Relaxed crystal structures

MoGa6Al7Sb7As7 (R3), relaxed in r2SCAN+rVV10:
{"group": "R3", "cell": {"a": 11.119, "c": 20.352}, "sites": [["Mo", "3a", 0, 0, 0.0086], ["Ga", "9b", 0.1425, 0.431, 0.0006], ["Ga", "9b", 0.8574, 0.5675, 0.0007], ["Al", "3a", 0, 0, 0.4901], ["Al", "9b", 0.1433, 0.4294, 0.4918], ["Al", "9b", 0.8577, 0.5721, 0.4896], ["Sb", "3a", 0, 0, 0.8764], ["Sb", "9b", 0.1432, 0.4293, 0.8708], ["Sb", "9b", 0.857, 0.5709, 0.8712], ["As", "3a", 0, 0, 0.37], ["As", "9b", 0.1414, 0.4305, 0.3711], ["As", "9b", 0.8613, 0.577, 0.3685]]}

MoGa6Al7Sb6As7Se (P1), relaxed in r2SCAN+rVV10:
{"group": "P1", "cell": {"a": 9.342, "b": 9.369, "c": 9.29, "alpha": 72.32, "beta": 71.75, "gamma": 72.41}, "sites": [["Mo", "1a", -0.008, -0.0059, 0.0023], ["Ga", "1a", 0.1449, 0.2847, 0.5743], ["Ga", "1a", 0.5769, 0.1445, 0.2847], ["Ga", "1a", 0.2899, 0.5671, 0.1481], ["Ga", "1a", 0.8631, 0.713, 0.4279], ["Ga", "1a", 0.4268, 0.8629, 0.7143], ["Ga", "1a", 0.7102, 0.4346, 0.8585], ["Al", "1a", 0.4909, 0.4905, 0.492], ["Al", "1a", 0.6359, 0.7772, 0.0539], ["Al", "1a", 0.0535, 0.636, 0.7789], ["Al", "1a", 0.7779, 0.0532, 0.6374], ["Al", "1a", 0.3435, 0.2102, 0.917], ["Al", "1a", 0.9152, 0.3442, 0.2102], ["Al", "1a", 0.2118, 0.9139, 0.3438], ["Se", "1a", 0.8632, 0.8623, 0.8629], ["Sb", "1a", 0.0186, 0.1505, 0.4466], ["Sb", "1a", 0.4498, 0.0179, 0.1512], ["Sb", "1a", 0.1524, 0.448, 0.0181], ["Sb", "1a", 0.7302, 0.591, 0.2966], ["Sb", "1a", 0.2973, 0.7297, 0.5913], ["Sb", "1a", 0.5913, 0.2967, 0.7294], ["As", "1a", 0.3746, 0.367, 0.3728], ["As", "1a", 0.5107, 0.6609, 0.9392], ["As", "1a", 0.9409, 0.5131, 0.6571], ["As", "1a", 0.6599, 0.9396, 0.5121], ["As", "1a", 0.2253, 0.0866, 0.802], ["As", "1a", 0.7979, 0.2365, 0.0791], ["As", "1a", 0.0943, 0.7912, 0.2279]]}

MoGa6Al7Sb6As7Cl (R3), relaxed in r2SCAN+rVV10:
{"group": "R3", "cell": {"a": 11.051, "c": 20.489}, "sites": [["Mo", "3a", 0, 0, 0.0086], ["Ga", "9b", 0.1453, 0.4316, 0.002], ["Ga", "9b", 0.8638, 0.5706, 0.0023], ["Al", "3a", 0, 0, 0.4905], ["Al", "9b", 0.1378, 0.425, 0.4873], ["Al", "9b", 0.8536, 0.5765, 0.4872], ["Cl", "3a", 0, 0, 0.8504], ["Sb", "9b", 0.149, 0.4263, 0.872], ["Sb", "9b", 0.8585, 0.5754, 0.8731], ["As", "3a", 0, 0, 0.3709], ["As", "9b", 0.1392, 0.4326, 0.369], ["As", "9b", 0.8636, 0.5822, 0.3688]]}

MoGa6Al7Sb6As7N (R3), relaxed in r2SCAN+rVV10:
{"group": "R3", "cell": {"a": 10.725, "c": 20.262}, "sites": [["Mo", "3a", 0, 0, -0.0341], ["Ga", "9b", 0.1396, 0.4228, 0.0031], ["Ga", "9b", 0.8592, 0.5736, -0.0024], ["Al", "3a", 0, 0, 0.4899], ["Al", "9b", 0.1824, 0.4817, 0.4943], ["Al", "9b", 0.8462, 0.5721, 0.4895], ["N", "3a", 0, 0, 0.8558], ["Sb", "9b", 0.1413, 0.412, 0.8734], ["Sb", "9b", 0.8575, 0.5859, 0.8683], ["As", "3a", 0, 0, 0.3704], ["As", "9b", 0.1478, 0.4347, 0.3737], ["As", "9b", 0.8443, 0.5536, 0.3686]]}

MoGa6Al7Sb6As7O (P1), relaxed in r2SCAN+rVV10:
{"group": "P1", "cell": {"a": 9.25, "b": 9.298, "c": 9.201, "alpha": 71.47, "beta": 70.76, "gamma": 71.66}, "sites": [["Mo", "1a", -0.0073, -0.0004, 0.0149], ["Ga", "1a", 0.1426, 0.2867, 0.5771], ["Ga", "1a", 0.5808, 0.1427, 0.2867], ["Ga", "1a", 0.2935, 0.5662, 0.1455], ["Ga", "1a", 0.8607, 0.7119, 0.4278], ["Ga", "1a", 0.4255, 0.8618, 0.7127], ["Ga", "1a", 0.706, 0.4364, 0.8529], ["Al", "1a", 0.4903, 0.4909, 0.4905], ["Al", "1a", 0.6717, 0.7891, 0.0105], ["Al", "1a", 0.0121, 0.6717, 0.7897], ["Al", "1a", 0.7922, 0.0111, 0.6715], ["Al", "1a", 0.3398, 0.2223, 0.9133], ["Al", "1a", 0.912, 0.3421, 0.2229], ["Al", "1a", 0.2272, 0.9107, 0.3388], ["O", "1a", 0.8355, 0.8336, 0.8326], ["Sb", "1a", 0.0202, 0.1388, 0.4597], ["Sb", "1a", 0.4674, 0.0186, 0.1373], ["Sb", "1a", 0.1414, 0.4629, 0.0163], ["Sb", "1a", 0.7277, 0.6049, 0.2839], ["Sb", "1a", 0.2859, 0.7275, 0.6033], ["Sb", "1a", 0.6044, 0.2844, 0.7236], ["As", "1a", 0.3751, 0.3659, 0.3729], ["As", "1a", 0.5151, 0.6654, 0.9376], ["As", "1a", 0.9402, 0.5183, 0.6599], ["As", "1a", 0.6636, 0.9393, 0.5173], ["As", "1a", 0.2258, 0.0881, 0.8041], ["As", "1a", 0.7965, 0.2461, 0.0793], ["As", "1a", 0.0998, 0.7881, 0.2329]]}

MoGa6Al7Sb6As7O (P1), relaxed in r2SCANh:
{"group": "P1", "cell": {"a": 9.272, "b": 9.316, "c": 9.221, "alpha": 71.38, "beta": 70.68, "gamma": 71.67}, "sites": [["Mo", "1a", -0.0032, 0.0048, 0.0222], ["Ga", "1a", 0.1421, 0.2862, 0.5774], ["Ga", "1a", 0.5794, 0.143, 0.2868], ["Ga", "1a", 0.294, 0.5646, 0.1457], ["Ga", "1a", 0.861, 0.712, 0.4275], ["Ga", "1a", 0.4256, 0.8615, 0.7129], ["Ga", "1a", 0.7058, 0.4371, 0.8521], ["Al", "1a", 0.4905, 0.4909, 0.4908], ["Al", "1a", 0.6715, 0.7888, 0.0102], ["Al", "1a", 0.0117, 0.6717, 0.7892], ["Al", "1a", 0.7914, 0.0106, 0.6707], ["Al", "1a", 0.3409, 0.2224, 0.9132], ["Al", "1a", 0.9115, 0.3435, 0.2229], ["Al", "1a", 0.2274, 0.9105, 0.3404], ["O", "1a", 0.8348, 0.8332, 0.8318], ["Sb", "1a", 0.0195, 0.139, 0.4593], ["Sb", "1a", 0.467, 0.0182, 0.1374], ["Sb", "1a", 0.1413, 0.4626, 0.016], ["Sb", "1a", 0.728, 0.6053, 0.284], ["Sb", "1a", 0.2862, 0.7274, 0.6039], ["Sb", "1a", 0.6047, 0.2846, 0.7235], ["As", "1a", 0.3749, 0.3656, 0.374], ["As", "1a", 0.5152, 0.6652, 0.9375], ["As", "1a", 0.9401, 0.5185, 0.6598], ["As", "1a", 0.6636, 0.939, 0.5167], ["As", "1a", 0.2281, 0.0887, 0.8031], ["As", "1a", 0.7933, 0.2499, 0.0806], ["As", "1a", 0.1029, 0.7852, 0.2353]]}

MoGa6Al7Sb6As7F (R3), relaxed in r2SCAN+rVV10:
{"group": "R3", "cell": {"a": 10.89, "c": 20.423}, "sites": [["Mo", "3a", 0, 0, -0.0096], ["Ga", "9b", 0.1429, 0.4286, 0.0024], ["Ga", "9b", 0.8635, 0.5712, 0.0002], ["Al", "3a", 0, 0, 0.489], ["Al", "9b", 0.1617, 0.4562, 0.4896], ["Al", "9b", 0.8494, 0.5778, 0.4874], ["F", "3a", 0, 0, 0.8293], ["Sb", "9b", 0.1477, 0.4182, 0.8724], ["Sb", "9b", 0.8576, 0.5818, 0.8712], ["As", "3a", 0, 0, 0.3698], ["As", "9b", 0.1421, 0.4351, 0.3706], ["As", "9b", 0.8592, 0.5755, 0.3685]]}

MoGa6Al7Sb6As7P (R3), relaxed in r2SCAN+rVV10:
{"group": "R3", "cell": {"a": 11.006, "c": 20.231}, "sites": [["Mo", "3a", 0, 0, -0.007], ["Ga", "9b", 0.141, 0.4295, 0.002], ["Ga", "9b", 0.8579, 0.5678, 0.0001], ["Al", "3a", 0, 0, 0.4905], ["Al", "9b", 0.1577, 0.4487, 0.4945], ["Al", "9b", 0.8534, 0.5719, 0.4895], ["P", "3a", 0, 0, 0.872], ["Sb", "9b", 0.1428, 0.4238, 0.8718], ["Sb", "9b", 0.8574, 0.5759, 0.8703], ["As", "3a", 0, 0, 0.3704], ["As", "9b", 0.1433, 0.433, 0.3729], ["As", "9b", 0.8575, 0.5718, 0.3676]]}

MoGa6Al7Sb6As7S (R3), relaxed in r2SCAN+rVV10:
{"group": "R3", "cell": {"a": 10.936, "c": 20.496}, "sites": [["Mo", "3a", 0, 0, 0], ["Ga", "9b", 0.0454, 0.8058, 0.682], ["Ga", "9b", 0.1435, 0.4268, 0.0169], ["Al", "3a", 0, 0, 0.5053], ["Al", "9b", 0.0559, 0.8149, 0.171], ["Al", "9b", 0.1525, 0.4432, 0.5041], ["Sb", "9b", 0.0537, 0.8091, 0.5532], ["Sb", "9b", 0.1455, 0.4219, 0.8877], ["As", "3a", 0, 0, 0.3858], ["As", "9b", 0.0471, 0.8124, 0.0518], ["As", "9b", 0.1426, 0.4312, 0.385], ["S", "3a", 0, 0, 0.8727]]}
